Relaxed structures from a DFT study of a vacancy of Si next to a vacancy of Si in SiC (P63mc)

They can include metastable forms and reference structures, such as a clean host or a free molecule. Learned potentials proposed many of the starting structures, and made any amorphous part.

A periodic cell (C80Si78, charge -3, net moment 5 μB), relaxed in HSE06:
158
Lattice="-6.1558 10.6622 0 7.6948 -2.6655 -10.0772 -12.3116 -5.3311 0" pbc="T T T"
Si -6.155 -5.329 -10.072
Si -3.069 -5.328 -10.075
Si -7.696 -2.665 -10.073
Si -4.615 -2.665 -10.069
Si -1.535 -2.673 -10.071
Si -6.15 0.003 -10.074
Si -3.078 0.005 -10.075
C -6.156 -5.322 -8.179
C -3.078 -5.328 -8.181
C -7.692 -2.665 -8.182
C -4.616 -2.663 -8.18
C -1.543 -2.666 -8.18
C 4.618 -2.652 -8.186
C 1.537 -2.649 -8.186
C -9.231 -0.001 -8.189
C -6.15 -0.001 -8.183
C -3.08 0.002 -8.183
C -0.003 0.008 -8.188
C 3.075 0.006 -8.192
C -10.77 2.665 -8.188
C -7.693 2.665 -8.198
C -4.609 2.678 -8.214
C -1.545 2.679 -8.209
C 1.536 2.67 -8.194
C -6.158 5.33 -8.2
C 0.005 5.332 -8.192
C -3.078 5.349 -8.08
Si -4.616 -6.221 -7.558
Si 0.009 -3.558 -7.563
Si -1.538 -0.888 -7.55
Si 1.535 -0.887 -7.554
Si 4.611 -0.889 -7.56
Si -9.23 1.777 -7.561
Si -6.141 1.789 -7.572
Si -3.078 1.794 -7.57
Si -0.013 1.79 -7.566
Si 3.073 1.779 -7.555
Si -7.682 4.445 -7.566
Si 1.532 4.447 -7.56
Si -4.586 4.471 -7.583
Si -1.571 4.472 -7.582
Si -3.081 7.086 -7.575
Si -0.009 7.105 -7.566
Si -6.148 -3.546 -7.526
Si -3.082 -3.548 -7.528
Si -7.693 -0.887 -7.55
Si -4.613 -0.894 -7.532
C -7.704 -6.22 -5.671
C -9.236 -3.555 -5.673
C -10.768 -0.89 -5.661
C -7.692 -0.892 -5.663
C -1.538 -0.889 -5.664
C 1.534 -0.884 -5.659
C -12.314 1.774 -5.664
C -9.231 1.772 -5.664
C -6.151 1.778 -5.682
C -3.077 1.785 -5.679
C -0.002 1.779 -5.666
C -10.774 4.435 -5.669
C -7.69 4.433 -5.676
C -4.63 4.433 -5.661
C -1.524 4.436 -5.657
C -6.154 7.104 -5.675
C -3.081 7.128 -5.654
C -6.142 -3.548 -5.631
C -3.091 -3.55 -5.632
C -4.613 -0.9 -5.635
Si -6.167 -5.338 -5.051
Si -9.223 5.322 -5.052
Si -3.08 5.332 -5.069
Si -10.769 -2.669 -5.033
Si -7.684 -2.664 -4.995
Si -1.546 -2.664 -5
Si -9.226 -0.008 -5.032
Si -6.153 -0.009 -5.031
Si -3.074 -0.004 -5.029
Si -0.006 0 -5.033
Si 3.074 0.003 -5.034
Si -10.774 2.659 -5.041
Si -7.686 2.658 -5.041
Si -4.617 2.667 -5.038
Si -1.54 2.669 -5.035
Si -6.154 5.329 -5.039
Si -0.001 5.324 -5.038
Si -4.622 7.995 -5.032
Si -1.548 7.995 -5.04
Si -4.615 -2.647 -4.889
C -7.786 -2.724 -3.179
C -6.159 0.157 -3.204
C -3.064 0.165 -3.203
C -10.772 2.646 -3.15
C -12.348 5.256 -3.186
C -9.199 5.261 -3.187
C -3.081 5.326 -3.158
C -7.603 7.942 -3.182
C -9.234 -5.35 -3.146
C -10.784 -2.664 -3.143
C -12.31 -0.001 -3.145
C -9.238 -0.01 -3.146
C 0.006 -0.001 -3.146
C -13.855 2.642 -3.148
C -7.694 2.646 -3.149
C -4.615 2.672 -3.145
C -1.533 2.673 -3.142
C -6.161 5.315 -3.147
C -4.612 7.995 -3.141
C -4.619 -2.824 -3.042
Si -10.774 6.057 -2.605
Si -10.767 -4.446 -2.523
Si -7.68 -4.424 -2.535
Si -12.311 -1.779 -2.518
Si -9.199 -1.796 -2.52
Si -13.859 0.875 -2.523
Si -10.769 0.875 -2.516
Si -7.695 0.86 -2.508
Si -4.612 0.866 -2.509
Si -1.531 0.877 -2.509
Si -15.392 3.543 -2.522
Si -12.323 3.52 -2.522
Si -9.221 3.525 -2.524
Si -6.157 3.546 -2.524
Si -3.079 3.552 -2.524
Si -7.711 6.242 -2.535
Si -4.625 6.216 -2.528
Si -6.19 8.873 -2.521
Si -4.616 -2.556 -1.145
C -10.773 6.203 -0.745
C -10.77 -4.442 -0.623
C -12.309 -1.774 -0.618
C -9.231 -1.779 -0.62
C -13.85 0.887 -0.622
C -10.772 0.888 -0.619
C -7.699 0.892 -0.615
C -4.616 0.903 -0.62
C -1.534 0.896 -0.614
C -15.387 3.55 -0.622
C -12.31 3.557 -0.626
C -9.237 3.56 -0.625
C -6.16 3.556 -0.625
C -3.077 3.558 -0.622
C -13.847 6.216 -0.637
C -7.699 6.22 -0.636
C -4.618 6.218 -0.624
C -6.158 8.885 -0.62
C -6.154 -1.755 -0.546
C -9.233 8.907 -0.548
Si -7.66 -2.664 -0.027
Si -6.144 -0.005 -0.007
Si -3.089 -0.006 -0.01
Si -7.701 2.669 0
Si -4.62 2.667 -0.004
Si -15.379 5.334 -0.011
Si -6.169 5.336 -0.009
Si -12.286 5.369 -0.032
Si -9.259 5.37 -0.03
Si -7.728 8.001 -0.025
Si -4.624 7.998 -0.005
Si -6.157 10.658 -0.003

A periodic cell (C80Si78, charge -2, net moment 6 μB), relaxed in HSE06:
158
Lattice="-6.1558 10.6622 0 7.6948 -2.6655 -10.0772 -12.3116 -5.3311 0" pbc="T T T"
Si -4.616 -2.666 -10.076
Si 4.616 -2.664 -10.075
Si -4.619 2.664 -10.073
C -6.153 -5.334 -8.199
C -3.084 -5.335 -8.197
C -7.695 -2.661 -8.201
C -4.616 -2.666 -8.191
C -1.539 -2.661 -8.196
C 1.539 -2.654 -8.183
C 4.618 -2.663 -8.186
C -9.233 -0.002 -8.189
C -6.159 -0.003 -8.199
C -3.072 -0.001 -8.198
C 0.003 0.003 -8.187
C 3.082 0.004 -8.188
C -10.773 2.663 -8.189
C -7.698 2.663 -8.188
C -4.619 2.661 -8.185
C -1.537 2.664 -8.187
C 1.54 2.667 -8.192
C -6.169 5.326 -8.181
C -3.071 5.325 -8.191
C 0.002 5.33 -8.188
Si -4.617 -6.217 -7.557
Si -0.002 -3.553 -7.558
Si -7.689 -0.892 -7.555
Si -1.539 -0.89 -7.558
Si 1.543 -0.886 -7.553
Si 4.622 -0.885 -7.553
Si -9.233 1.775 -7.555
Si -6.158 1.77 -7.552
Si -3.079 1.771 -7.553
Si 0.001 1.778 -7.556
Si 3.084 1.781 -7.554
Si -4.62 4.444 -7.563
Si -1.541 4.442 -7.558
Si 1.541 4.442 -7.556
Si -3.082 7.105 -7.565
Si -0.001 7.108 -7.558
Si -6.15 -3.552 -7.549
Si -3.08 -3.553 -7.543
Si -4.615 -0.894 -7.548
Si -7.703 4.443 -7.548
C -7.695 -6.233 -5.659
C -6.286 -3.635 -5.722
C -2.947 -3.629 -5.718
C -9.242 -3.549 -5.667
C -10.772 -0.888 -5.662
C -7.698 -0.888 -5.666
C -1.529 -0.883 -5.664
C 1.546 -0.883 -5.658
C -4.61 -0.739 -5.721
C -12.31 1.774 -5.663
C -9.236 1.772 -5.661
C -6.164 1.777 -5.666
C -3.068 1.785 -5.659
C 0.001 1.781 -5.661
C -10.774 4.433 -5.664
C -7.701 4.428 -5.655
C -4.62 4.44 -5.663
C -1.535 4.445 -5.661
C -6.143 7.114 -5.66
C -3.075 7.103 -5.665
Si -9.224 -5.323 -5.037
Si -6.145 -5.324 -5.035
Si -10.769 -2.665 -5.034
Si -7.664 -2.654 -5.019
Si -1.553 -2.661 -5.038
Si -9.227 -0.005 -5.035
Si -6.15 -0.035 -5.019
Si -3.078 -0.013 -5.036
Si 0.003 0.002 -5.04
Si -10.771 2.665 -5.039
Si -7.693 2.658 -5.033
Si -4.622 2.656 -5.04
Si -1.538 2.669 -5.038
Si -9.248 5.343 -5.034
Si -6.165 5.332 -5.045
Si -3.082 5.328 -5.044
Si 0.002 5.331 -5.039
Si -4.612 7.998 -5.043
Si -1.54 7.992 -5.041
C -7.822 -2.737 -3.189
C -12.313 0.001 -3.151
C -6.157 0.142 -3.189
C -13.852 2.66 -3.151
C -6.164 5.332 -3.151
C -3.08 5.333 -3.152
C -4.613 7.994 -3.151
C -9.233 -5.341 -3.147
C -10.784 -2.66 -3.146
C -9.239 0.001 -3.147
C -3.066 0.017 -3.15
C 0.005 0.004 -3.149
C -10.776 2.662 -3.149
C -7.705 2.667 -3.144
C -4.612 2.673 -3.148
C -1.54 2.672 -3.149
C -12.32 5.314 -3.148
C -9.241 5.322 -3.146
C -7.683 8.007 -3.148
C -4.506 -2.728 -3.029
Si -10.765 -4.439 -2.522
Si -7.682 -4.433 -2.513
Si -12.314 -1.775 -2.519
Si -9.22 -1.773 -2.511
Si -3.076 -1.749 -2.525
Si -13.852 0.887 -2.522
Si -10.771 0.887 -2.52
Si -7.691 0.873 -2.512
Si -4.62 0.874 -2.515
Si -1.536 0.893 -2.521
Si -6.161 3.549 -2.524
Si -15.39 3.552 -2.521
Si -12.315 3.55 -2.519
Si -9.234 3.555 -2.52
Si -3.081 3.556 -2.522
Si -10.798 6.207 -2.523
Si -7.71 6.227 -2.526
Si -4.624 6.218 -2.525
Si -6.152 8.887 -2.523
C -10.771 -4.443 -0.627
C -12.314 -1.776 -0.627
C -9.242 -1.775 -0.62
C -13.852 0.887 -0.629
C -10.774 0.888 -0.627
C -7.698 0.893 -0.621
C -4.612 0.894 -0.621
C -1.536 0.89 -0.626
C -12.313 3.549 -0.624
C -15.39 3.552 -0.627
C -9.233 3.553 -0.625
C -6.156 3.555 -0.625
C -3.078 3.556 -0.626
C -13.852 6.213 -0.618
C -10.776 6.202 -0.617
C -7.699 6.222 -0.626
C -4.62 6.22 -0.629
C -9.22 8.896 -0.618
C -6.151 8.886 -0.625
C -6.162 -1.775 -0.479
Si -12.309 -5.33 -0.001
Si -10.773 -2.665 0
Si -7.691 -2.661 -0.016
Si -9.231 0 0.001
Si -6.157 -0.007 -0.019
Si -13.852 2.663 -0.001
Si -10.77 2.664 -0.001
Si -7.695 2.663 -0.001
Si -4.616 2.664 -0.001
Si -1.538 2.665 -0.002
Si -15.388 5.331 0
Si -9.239 5.329 -0.001
Si -6.16 5.332 -0.004
Si -3.079 5.333 -0.002
Si -10.778 7.999 -0.036
Si -7.696 8.001 -0.003
Si -4.616 7.996 -0.001

A periodic cell (C80Si78, charge -1, net moment 3 μB), relaxed in HSE06:
158
Lattice="-6.1558 10.6622 0 7.6948 -2.6655 -10.0772 -12.3116 -5.3311 0" pbc="T T T"
Si 0.012 -5.358 -10.059
Si -6.149 -5.312 -10.075
Si 1.515 -2.671 -10.057
Si -3.092 0.047 -10.075
Si 3.087 0.002 -10.067
Si 1.635 2.611 -10.06
Si -7.69 2.654 -10.074
Si -1.445 2.742 -10.057
Si 0.019 5.205 -10.059
Si 1.537 7.968 -10.064
Si 4.597 -2.424 -9.963
C -6.153 -5.338 -8.194
C -3.078 -5.336 -8.191
C -7.693 -2.672 -8.193
C -4.613 -2.661 -8.197
C -1.534 -2.663 -8.191
C 1.534 -2.659 -8.182
C 4.615 -2.685 -8.172
C -9.241 -0.006 -8.19
C -6.166 0.001 -8.195
C -3.068 0.006 -8.192
C -0.001 0.011 -8.188
C 3.085 -0.011 -8.182
C -10.777 2.659 -8.182
C -7.705 2.662 -8.187
C -1.534 2.686 -8.185
C 1.56 2.65 -8.175
C -6.158 5.333 -8.182
C -0.006 5.317 -8.182
C -3.086 5.345 -8.066
C -4.617 2.668 -8.028
Si -4.609 -6.222 -7.554
Si -6.153 -3.551 -7.573
Si -3.072 -3.553 -7.573
Si 0.001 -3.563 -7.56
Si -7.693 -0.888 -7.565
Si -4.616 -0.867 -7.583
Si -1.542 -0.886 -7.564
Si 1.53 -0.893 -7.553
Si -9.229 1.773 -7.554
Si -6.152 1.785 -7.576
Si -3.078 1.787 -7.576
Si -0.002 1.786 -7.556
Si -7.684 4.44 -7.561
Si 1.539 4.433 -7.552
Si -4.581 4.463 -7.589
Si -1.594 4.472 -7.557
Si -3.107 7.054 -7.557
Si 0.011 7.085 -7.551
Si 4.624 -0.872 -7.529
Si 3.087 1.772 -7.545
C -9.233 -3.561 -5.661
C -6.166 -3.557 -5.694
C -3.08 -3.548 -5.684
C -10.769 -0.892 -5.658
C -7.699 -0.889 -5.671
C -4.621 -0.867 -5.697
C -1.536 -0.893 -5.665
C 1.537 -0.886 -5.66
C -12.314 1.775 -5.66
C -9.239 1.777 -5.661
C -6.172 1.779 -5.662
C -3.063 1.769 -5.652
C 0.003 1.775 -5.66
C -10.771 4.448 -5.659
C -7.696 4.445 -5.664
C -6.15 7.103 -5.666
C -7.682 -6.214 -5.645
C -4.629 4.438 -5.647
C -1.522 4.433 -5.642
C -3.077 7.137 -5.645
Si -7.699 -2.666 -5.05
Si -1.531 -2.675 -5.056
Si -4.635 -2.645 -5.117
Si -6.162 0.013 -5.057
Si -4.619 2.667 -5.06
Si -3.079 5.333 -5.068
Si -6.14 -5.315 -5.019
Si -9.233 0 -5.036
Si -3.078 -0.006 -5.049
Si -0.001 0 -5.04
Si 3.075 -0.003 -5.031
Si -13.855 2.665 -5.024
Si -10.774 2.668 -5.033
Si -7.698 2.67 -5.038
Si -1.535 2.667 -5.035
Si 1.54 2.662 -5.035
Si -9.226 5.341 -5.046
Si -6.145 5.321 -5.041
Si -0.001 5.324 -5.03
Si -4.615 7.996 -5.032
C -4.671 -2.623 -3.28
C -9.234 -5.337 -3.155
C -7.707 -2.666 -3.177
C -6.163 0.02 -3.168
C -10.771 2.681 -3.151
C -4.609 2.653 -3.152
C -6.14 5.322 -3.151
C -3.066 5.331 -3.157
C -9.224 5.355 -3.157
C -7.69 7.982 -3.169
C -10.773 -2.67 -3.146
C -12.303 0.005 -3.141
C -9.233 0.004 -3.148
C -3.083 -0.031 -3.129
C -0.004 -0.005 -3.146
C -13.845 2.679 -3.146
C -7.702 2.682 -3.144
C -1.537 2.653 -3.139
C -12.285 5.365 -3.106
C -4.625 7.994 -3.141
Si -6.18 -1.762 -2.559
Si -3.137 -1.85 -2.602
Si -10.748 6.331 -2.566
Si -10.77 -4.449 -2.513
Si -7.696 -4.436 -2.5
Si -12.308 -1.777 -2.52
Si -9.23 -1.778 -2.513
Si -13.844 0.898 -2.516
Si -10.768 0.905 -2.51
Si -7.699 0.902 -2.519
Si -4.619 0.879 -2.541
Si -1.547 0.873 -2.533
Si -6.145 3.547 -2.526
Si -15.391 3.553 -2.516
Si -12.308 3.577 -2.481
Si -9.244 3.584 -2.519
Si -3.075 3.555 -2.531
Si -7.663 6.206 -2.507
Si -4.602 6.211 -2.523
Si -6.169 8.877 -2.521
C -10.038 6.851 -0.883
C -9.364 8.059 -0.87
C -6.337 -1.674 -0.715
C -12.322 3.442 -0.657
C -13.993 6.285 -0.674
C -10.802 -4.46 -0.619
C -12.31 -1.781 -0.625
C -9.247 -1.773 -0.62
C -13.845 0.882 -0.622
C -10.755 0.903 -0.619
C -7.703 0.921 -0.623
C -4.622 0.854 -0.632
C -1.553 0.853 -0.626
C -15.411 3.546 -0.625
C -6.129 3.514 -0.625
C -3.075 3.541 -0.626
C -9.251 3.625 -0.626
C -7.528 6.125 -0.605
C -4.573 6.206 -0.626
C -6.2 8.867 -0.624
Si -10.77 -2.677 -0.002
Si -15.363 -0.001 -0.004
Si -12.299 0.017 -0.008
Si -9.231 0.003 -0.003
Si -13.847 2.687 -0.004
Si -7.71 2.695 0
Si -4.625 7.983 -0.003

A periodic cell (C80Si78, net moment 2 μB), relaxed in HSE06:
158
Lattice="-6.1558 10.6622 0 7.6948 -2.6655 -10.0772 -12.3116 -5.3311 0" pbc="T T T"
Si -0.003 -5.358 -10.066
Si 1.513 -2.655 -10.067
Si -3.085 0.039 -10.073
Si 3.087 0.008 -10.071
Si 1.635 2.612 -10.064
Si -7.693 2.653 -10.073
Si -1.442 2.737 -10.06
Si 0.025 5.205 -10.063
Si 1.54 7.97 -10.067
Si 4.601 -2.412 -9.977
C -6.151 -5.337 -8.196
C -3.079 -5.334 -8.193
C -7.691 -2.672 -8.195
C -4.612 -2.661 -8.198
C -1.533 -2.663 -8.194
C 1.533 -2.658 -8.189
C 4.617 -2.686 -8.183
C -9.238 -0.005 -8.193
C -6.166 -0.002 -8.196
C -3.067 0.004 -8.193
C 0 0.007 -8.192
C 3.086 -0.01 -8.185
C 1.561 2.649 -8.178
C -10.777 2.66 -8.185
C -7.705 2.662 -8.188
C -1.53 2.678 -8.187
C -6.161 5.333 -8.187
C 0.001 5.316 -8.184
C -4.62 2.655 -8.073
C -3.082 5.335 -7.969
Si -4.609 -6.221 -7.554
Si -3.073 -3.553 -7.573
Si -0.005 -3.561 -7.559
Si -6.152 -3.55 -7.573
Si -7.692 -0.889 -7.566
Si -4.617 -0.87 -7.584
Si -1.542 -0.887 -7.563
Si 1.531 -0.885 -7.555
Si -9.228 1.772 -7.556
Si -6.149 1.782 -7.584
Si -3.088 1.784 -7.583
Si 0.006 1.778 -7.556
Si -7.694 4.437 -7.562
Si -4.638 4.414 -7.582
Si 1.551 4.429 -7.552
Si 0.019 7.087 -7.552
Si 4.628 -0.862 -7.532
Si 3.09 1.773 -7.547
Si -1.529 4.433 -7.537
Si -3.103 7.118 -7.543
C -9.233 -3.562 -5.664
C -6.166 -3.557 -5.693
C -3.081 -3.547 -5.683
C -10.769 -0.893 -5.66
C -7.699 -0.889 -5.673
C -4.622 -0.868 -5.697
C -1.536 -0.893 -5.665
C 1.538 -0.888 -5.664
C -12.312 1.775 -5.664
C -9.238 1.777 -5.664
C -6.171 1.781 -5.668
C -3.064 1.768 -5.658
C 0.004 1.775 -5.662
C -10.77 4.448 -5.66
C -7.696 4.448 -5.666
C -4.618 4.446 -5.655
C -6.152 7.106 -5.667
C -7.682 -6.216 -5.649
C -1.527 4.437 -5.641
C -3.077 7.124 -5.649
Si -7.699 -2.665 -5.053
Si -1.537 -2.672 -5.053
Si -4.636 -2.645 -5.115
Si -6.163 0.015 -5.062
Si -3.079 -0.007 -5.051
Si -4.617 2.661 -5.065
Si -6.138 -5.314 -5.02
Si -10.77 -2.67 -5.036
Si -12.305 -0.003 -5.029
Si -9.232 0.001 -5.038
Si -0.002 -0.002 -5.041
Si 3.076 -0.002 -5.033
Si -13.847 2.667 -5.027
Si -10.77 2.67 -5.036
Si -7.697 2.67 -5.041
Si -1.536 2.657 -5.035
Si -9.228 5.343 -5.045
Si -6.149 5.327 -5.044
Si -3.078 5.33 -5.045
Si -4.622 7.999 -5.032
C -4.672 -2.622 -3.274
C -9.234 -5.336 -3.157
C -7.709 -2.664 -3.179
C -9.234 0.005 -3.151
C -6.165 0.022 -3.171
C -13.847 2.678 -3.151
C -10.771 2.681 -3.155
C -4.609 2.658 -3.159
C -6.138 5.322 -3.157
C -3.066 5.332 -3.153
C -9.226 5.359 -3.152
C -7.695 7.983 -3.162
C -10.773 -2.669 -3.149
C -12.304 0.004 -3.144
C -3.084 -0.029 -3.13
C -0.003 -0.005 -3.148
C -7.703 2.684 -3.148
C -1.536 2.655 -3.143
C -12.286 5.365 -3.104
C -4.624 7.994 -3.144
Si -6.183 -1.76 -2.569
Si -3.141 -1.844 -2.595
Si -10.752 6.332 -2.561
Si -10.77 -4.448 -2.515
Si -7.697 -4.434 -2.505
Si -12.307 -1.777 -2.522
Si -9.233 -1.776 -2.519
Si -13.842 0.898 -2.516
Si -10.767 0.905 -2.514
Si -7.702 0.905 -2.526
Si -4.62 0.883 -2.548
Si -1.545 0.874 -2.537
Si -6.147 3.547 -2.53
Si -15.391 3.555 -2.518
Si -12.307 3.575 -2.494
Si -9.245 3.584 -2.522
Si -3.075 3.553 -2.531
Si -7.662 6.205 -2.511
Si -4.604 6.213 -2.522
Si -6.17 8.878 -2.523
C -10.051 6.855 -0.861
C -9.377 8.069 -0.844
C -6.341 -1.67 -0.716
C -12.322 3.42 -0.666
C -13.996 6.286 -0.676
C -10.8 -4.458 -0.622
C -12.308 -1.779 -0.628
C -9.248 -1.769 -0.624
C -13.844 0.882 -0.625
C -10.756 0.902 -0.623
C -7.706 0.922 -0.628
C -4.622 0.86 -0.638
C -1.548 0.858 -0.631
C -15.411 3.547 -0.627
C -6.13 3.517 -0.629
C -3.073 3.543 -0.628
C -9.252 3.625 -0.627
C -7.531 6.126 -0.609
C -4.574 6.207 -0.628
C -6.2 8.869 -0.625
Si -10.771 -2.677 -0.004
Si -13.841 -2.642 0
Si -15.363 0 -0.005
Si -12.299 0.016 -0.009
Si -9.234 0.005 -0.005
Si -13.855 2.681 -0.001
Si -7.709 2.696 -0.004
Si -4.624 7.984 -0.005

A periodic cell (C80Si78, charge -2, net moment 4 μB), relaxed in HSE06:
158
Lattice="-6.1558 10.6622 0 7.6948 -2.6655 -10.0772 -12.3116 -5.3311 0" pbc="T T T"
Si 0.008 -5.348 -10.065
Si -3.093 0.058 -10.076
Si -7.699 2.651 -10.074
Si -1.48 2.853 -10.054
C -6.161 -5.36 -8.199
C -3.085 -5.34 -8.191
C -7.692 -2.684 -8.195
C -4.618 -2.671 -8.199
C -1.538 -2.665 -8.194
C 1.527 -2.664 -8.19
C 4.599 -2.716 -8.196
C -9.235 -0.012 -8.194
C -6.168 -0.008 -8.196
C -3.07 0.005 -8.194
C -0.004 0.012 -8.194
C 3.083 -0.026 -8.19
C 1.557 2.648 -8.187
C -10.782 2.651 -8.186
C -7.709 2.658 -8.187
C -1.531 2.689 -8.183
C -6.166 5.328 -8.184
C 0.004 5.313 -8.201
C -3.097 5.329 -8.055
C -4.625 2.656 -8.041
Si -4.618 -6.232 -7.556
Si -6.156 -3.573 -7.574
Si -3.076 -3.558 -7.574
Si 0.001 -3.565 -7.568
Si -7.693 -0.9 -7.567
Si -4.618 -0.876 -7.584
Si -1.541 -0.886 -7.57
Si 1.531 -0.898 -7.565
Si 4.619 -0.926 -7.565
Si -9.237 1.768 -7.559
Si -6.157 1.776 -7.578
Si -3.079 1.789 -7.583
Si -0.002 1.786 -7.562
Si 3.086 1.755 -7.559
Si -7.693 4.438 -7.561
Si -4.601 4.444 -7.595
Si 1.539 4.43 -7.562
Si -1.576 4.466 -7.564
Si -3.102 7.063 -7.56
Si -0.008 7.082 -7.562
C -7.673 -6.219 -5.653
C -9.23 -3.565 -5.669
C -6.155 -3.556 -5.684
C -3.077 -3.546 -5.684
C -10.768 -0.895 -5.664
C -7.699 -0.893 -5.674
C -4.619 -0.867 -5.699
C -1.533 -0.892 -5.674
C 1.541 -0.89 -5.669
C -12.31 1.772 -5.661
C -9.239 1.775 -5.662
C -6.175 1.777 -5.664
C -3.062 1.773 -5.662
C 0.007 1.775 -5.665
C -10.769 4.448 -5.656
C -7.701 4.448 -5.661
C -4.628 4.435 -5.651
C -6.145 7.1 -5.675
C -1.521 4.435 -5.646
C -3.076 7.126 -5.647
Si -1.523 -2.674 -5.065
Si -4.623 -2.64 -5.095
Si -6.163 0.01 -5.056
Si -3.074 0 -5.055
Si -4.619 2.662 -5.06
Si -3.078 5.328 -5.064
Si -6.132 -5.312 -5.003
Si -7.695 -2.669 -5.05
Si -12.309 -0.007 -5.032
Si -9.233 -0.002 -5.039
Si 0.004 -0.003 -5.046
Si 3.085 -0.009 -5.041
Si -13.849 2.665 -5.029
Si -10.774 2.668 -5.032
Si -7.701 2.671 -5.037
Si -1.532 2.663 -5.036
Si 1.545 2.659 -5.04
Si -9.233 5.348 -5.034
Si -6.145 5.321 -5.045
Si -4.61 7.993 -5.04
C -4.629 -2.588 -3.251
C -9.224 -5.336 -3.16
C -10.768 -2.67 -3.151
C -7.697 -2.662 -3.176
C -9.234 0.006 -3.151
C -6.167 0.022 -3.174
C -3.072 -0.015 -3.159
C 0.007 -0.007 -3.158
C -4.61 2.649 -3.155
C -6.134 5.323 -3.156
C -3.061 5.325 -3.157
C -7.667 7.982 -3.19
C -12.299 0.002 -3.141
C -1.532 2.648 -3.141
C -13.834 2.682 -3.147
C -10.768 2.688 -3.149
C -7.707 2.69 -3.144
C -12.255 5.392 -3.072
C -9.227 5.377 -3.143
C -4.608 7.99 -3.15
Si -3.066 -1.815 -2.584
Si -10.765 -4.45 -2.517
Si -7.687 -4.43 -2.498
Si -12.309 -1.784 -2.517
Si -9.226 -1.777 -2.513
Si -6.167 -1.754 -2.541
Si -13.84 0.896 -2.516
Si -10.767 0.908 -2.51
Si -7.702 0.908 -2.52
Si -4.619 0.869 -2.53
Si -1.543 0.861 -2.52
Si -6.144 3.546 -2.524
Si -3.073 3.543 -2.527
Si -15.379 3.554 -2.52
Si -12.299 3.592 -2.474
Si -9.247 3.605 -2.513
Si -7.657 6.216 -2.52
Si -4.596 6.208 -2.525
Si -10.703 6.401 -2.469
Si -6.147 8.876 -2.531
C -6.339 -1.678 -0.705
C -12.326 3.438 -0.653
C -14.012 6.293 -0.674
C -10.1 7.048 -0.727
C -9.3 8.495 -0.738
C -10.805 -4.46 -0.623
C -12.334 -1.809 -0.623
C -9.26 -1.771 -0.62
C -4.627 0.828 -0.633
C -1.605 0.773 -0.626
C -13.852 0.871 -0.624
C -10.765 0.903 -0.619
C -7.725 0.941 -0.625
C -15.397 3.544 -0.628
C -6.132 3.523 -0.627
C -3.082 3.518 -0.629
C -9.271 3.683 -0.621
C -7.553 6.18 -0.629
C -4.574 6.199 -0.629
C -6.144 8.869 -0.634
Si -10.782 -2.68 -0.005
Si -3.179 -0.207 -0.008
Si -12.311 -0.004 -0.011
Si -9.24 0.007 -0.007
Si -6.189 0.001 0
Si -4.607 2.611 -0.005
Si -1.565 2.598 -0.01
Si -13.845 2.677 -0.005
Si -7.723 2.722 -0.007
Si -6.084 5.292 0
Si -3.056 5.304 -0.008
Si -7.649 7.934 -0.021
Si -4.605 7.978 -0.008
Si -6.175 10.632 -0.002
